Relaxed surfaces of Nb2MnFe3 (P63/mmc)

Miller indices refer to the conventional cell with roughly a = 4.9 Å, c = 8.0 Å. A slab's termination, or an adsorbate's site, needn't be the most stable one. Unless it was free, the lattice is the bulk crystal's, which may come from another functional.

A (11-23) slab (36 Fe, 12 Mn and 24 Nb atoms, net moment 34 μB), relaxed in r2SCAN with the first 29 atoms held:
72
Lattice="8.4209 0 0 4.2105 10.8713 0 0 0 25.2317" pbc="T T F"
Fe 5.655 2.854 10.512
Fe 4.918 8.282 10.52
Fe 9.129 8.296 10.504
Nb 7.017 10.233 10.63
Mn 4.21 10.636 10.996
Nb 5.614 0.08 11.281
Fe 3.488 2.015 11.439
Fe 7.699 2.062 11.387
Fe 7.005 7.474 11.413
Nb 9.824 3.996 11.545
Mn 4.21 4.312 11.831
Nb 7.017 4.715 12.196
Fe 1.444 1.223 12.314
Fe 4.918 6.666 12.307
Fe 9.129 6.651 12.322
Nb 11.228 8.602 12.433
Mn 8.421 9.006 12.798
Nb 5.614 9.321 13.084
Fe 3.488 0.431 13.19
Fe 7.699 0.384 13.242
Fe 2.795 5.843 13.216
Nb 5.614 2.365 13.348
Mn 8.421 2.681 13.633
Nb 2.807 3.085 13.999
Fe 4.918 5.021 14.125
Fe 9.129 5.035 14.109
Fe 9.865 10.464 14.117
Nb 7.017 6.971 14.236
Mn 4.21 7.375 14.601
Mn 8.451 2.743 7.263
Fe 7.55 5.36 7.789
Fe 6.958 10.667 7.828
Nb 5.702 3.417 8.018
Fe 3.553 5.296 8.02
Mn 4.317 7.612 8.016
Nb 9.76 7.164 8.128
Fe 9.12 9.83 8.636
Fe 9.816 4.439 8.669
Nb 7.062 8.03 8.703
Fe 4.926 10.009 8.719
Nb 6.98 0.938 8.928
Mn 4.22 1.298 9.14
Nb 1.436 1.708 9.494
Fe 11.223 9.073 9.547
Fe 3.451 3.634 9.585
Fe 7.724 3.634 9.6
Nb 5.622 5.697 9.783
Mn 8.432 5.924 10.042
Nb 2.808 6.358 10.38
Nb 9.826 7.655 14.867
Fe 7.013 4.21 14.992
Fe 7.681 9.615 15.024
Fe 11.912 9.68 15.023
Nb 1.388 0.716 15.12
Mn 4.224 1.096 15.408
Nb 7.01 1.399 15.79
Fe 9.185 3.381 15.909
Fe 4.914 3.447 15.995
Nb 2.852 5.355 16
Fe 5.628 8.884 15.978
Mn 8.423 5.739 16.518
Nb 5.611 6.132 16.559
Fe 3.474 7.95 16.833
Fe 7.671 8.086 16.819
Nb 9.777 9.861 16.825
Fe 2.859 2.621 16.853
Nb 7.03 10.835 17.358
Nb 6.95 3.749 17.489
Mn 4.127 10.323 17.459
Fe 0.706 1.805 17.596
Fe 5.11 1.6 17.651
Fe 9.84 7.428 17.699
